Relaxed crystal structures

Ca2Rh (Fm-3m), relaxed in r2SCAN:
{"group": "Fm-3m", "cell": {"a": 6.878}, "sites": [["Ca", "8c", 0.25, 0.25, 0.25], ["Rh", "4a", 0, 0, 0]]}

Ca2As (R-3m), relaxed in r2SCAN:
{"group": "R-3m", "cell": {"a": 4.32, "c": 20.574}, "sites": [["Ca", "6c", 0, 0, 0.2615], ["As", "3a", 0, 0, 0]]}

SrCa2 (I4/mmm), relaxed in r2SCAN:
{"group": "I4/mmm", "cell": {"a": 4.075, "c": 17.131}, "sites": [["Ca", "4e", 0, 0, 0.3277], ["Sr", "2a", 0, 0, 0]]}

NaCa2 (I4/mmm), relaxed in r2SCAN:
{"group": "I4/mmm", "cell": {"a": 3.976, "c": 15.549}, "sites": [["Ca", "4e", 0, 0, 0.3375], ["Na", "2a", 0, 0, 0]]}

Ca2Pd (Fm-3m), relaxed in PBE:
{"group": "Fm-3m", "cell": {"a": 7.081}, "sites": [["Ca", "8c", 0.25, 0.25, 0.25], ["Pd", "4a", 0, 0, 0]]}

NaCa2 (P-3m1), relaxed in r2SCAN:
{"group": "P-3m1", "cell": {"a": 6.147, "c": 3.835}, "sites": [["Ca", "2d", "1/3", "2/3", 0.2853], ["Na", "1a", 0, 0, 0]]}

NaCa2 (P-3m1), relaxed in r2SCAN:
{"group": "P-3m1", "cell": {"a": 3.924, "c": 9.524}, "sites": [["Ca", "2d", "1/3", "2/3", 0.3344], ["Na", "1a", 0, 0, 0]]}

NaCa2 (I4/mmm), relaxed in PBEsol:
{"group": "I4/mmm", "cell": {"a": 3.831, "c": 15.912}, "sites": [["Na", "2a", 0, 0, 0], ["Ca", "4e", 0, 0, 0.3355]]}
